Relaxed structures: R-3m NaErS2(10-14) on Fm-3m LiF(100)

1 cell of NaErS2(10-14) on 4 of LiF(100), with [1-210] along [001]; the film is strained by +1.3% and −0.3% in the plane and +0.1% along its normal. The learned potential PET-MAD placed the film on the substrate, for up to three pairs of terminations. DFT then relaxed up to 6 Å on each side of the interface, with the rest of the substrate held and the rest of the film rigid, and the same atoms of each slab alone.

The interface (7 Er, 36 F, 36 Li, 7 Na and 14 S atoms), relaxed in r2SCAN+rVV10:
100
Lattice="2.8046 2.8046 0 -5.6093 5.6093 0 0 0 50.4" pbc="T T F"
F -1.398 1.402 7.262
Li -2.803 2.803 7.344
Li 0.002 2.803 7.344
F -4.202 4.207 7.262
F -1.398 4.207 7.262
Li -5.608 5.607 7.344
Li -2.803 5.607 7.344
F -4.202 7.011 7.262
Li -1.398 1.404 9.278
F -2.802 2.804 9.289
F 0.003 2.804 9.289
Li -4.203 4.209 9.278
Li -1.398 4.209 9.278
F -5.607 5.609 9.289
F -2.802 5.609 9.289
Li -4.203 7.013 9.278
Li 0 0 11.278
F -1.402 1.402 11.278
F 1.402 1.402 11.278
Li -2.805 2.805 11.278
Li 0 2.805 11.278
F -4.207 4.207 11.278
F -1.402 4.207 11.278
Li -2.805 5.609 11.278
F 0 0 13.261
Li -1.402 1.402 13.261
Li 1.402 1.402 13.261
F -2.805 2.805 13.261
F 0 2.805 13.261
Li -4.207 4.207 13.261
Li -1.402 4.207 13.261
F -2.805 5.609 13.261
Li 0 0 15.244
F -1.402 1.402 15.244
F 1.402 1.402 15.244
Li -2.805 2.805 15.244
Li 0 2.805 15.244
F -4.207 4.207 15.244
F -1.402 4.207 15.244
Li -2.805 5.609 15.244
F 0 0 17.227
Li -1.402 1.402 17.227
Li 1.402 1.402 17.227
F -2.805 2.805 17.227
F 0 2.805 17.227
Li -4.207 4.207 17.227
Li -1.402 4.207 17.227
F -2.805 5.609 17.227
F -1.404 1.405 19.214
Li 0.007 2.796 19.218
F -4.206 4.206 19.219
F -1.404 4.21 19.204
Li -2.815 5.619 19.223
Li -0.004 5.612 19.207
F -4.206 7.011 19.23
Li -2.805 8.412 19.231
Li -1.402 4.207 21.109
Li -1.413 1.412 21.217
Li 1.398 1.407 21.241
F -2.81 2.811 21.224
F -0.021 2.826 21.216
F -5.606 5.607 21.22
F -2.785 5.591 21.239
Li -1.396 7.005 21.244
F -1.422 1.423 23.066
F -4.191 4.192 23.121
Li -0.011 0.011 23.241
Li 0.028 2.777 23.307
Li -2.836 5.641 23.278
F 1.4 1.406 23.374
Li -2.796 2.796 23.385
F -1.419 4.225 23.838
S -1.511 1.513 26.059
Na 1.368 1.437 26.178
S -4.115 4.117 26.202
Er -1.366 4.172 26.218
Na -1.379 1.386 28.933
Er -4.186 4.188 28.935
S -1.468 4.276 28.88
S -4.096 6.905 29.031
S -1.402 6.991 31.646
Na -1.329 4.15 31.737
Er -4.133 6.953 31.737
S -1.258 1.309 31.828
S -4.162 6.947 34.439
Er -1.285 1.299 34.53
Na -4.09 4.106 34.53
S -1.213 4.07 34.622
S 1.491 4.098 37.233
Er -1.24 4.06 37.323
Na -4.045 6.866 37.323
S -3.974 4.025 37.415
S -1.269 4.1 40.069
Na -1.217 1.239 40.172
Er -3.992 4.019 40.17
S -3.943 6.774 40.174
Er -4.06 6.889 42.813
S -4.102 4.129 42.903
Na -1.16 3.995 42.976
S -1.099 1.125 43.1

The strained slab of R-3m NaErS2(10-14) alone (7 Er, 7 Na and 14 S atoms), relaxed in r2SCAN+rVV10:
28
Lattice="2.8046 2.8046 0 -5.6093 5.6093 0 0 0 30.24" pbc="T T F"
S -1.534 1.542 6.614
Na 1.355 1.457 6.707
S -4.101 4.109 6.81
Er -1.36 4.173 6.911
Na -1.373 1.384 9.5
Er -4.208 4.215 9.516
S -1.469 4.282 9.505
S -4.107 6.921 9.617
S -1.415 7.008 12.235
Na -1.342 4.167 12.326
Er -4.146 6.97 12.326
S -1.27 1.327 12.418
S -4.175 6.964 15.029
Er -1.298 1.317 15.119
Na -4.103 4.123 15.119
S -1.226 4.087 15.211
S 1.478 4.115 17.822
Er -1.253 4.077 17.912
Na -4.058 6.883 17.912
S -3.987 4.043 18.004
S -1.282 4.118 20.659
Na -1.23 1.256 20.761
Er -4.005 4.036 20.759
S -3.956 6.791 20.763
Er -4.072 6.907 23.402
S -4.114 4.146 23.492
Na -1.173 4.012 23.565
S -1.112 1.143 23.689
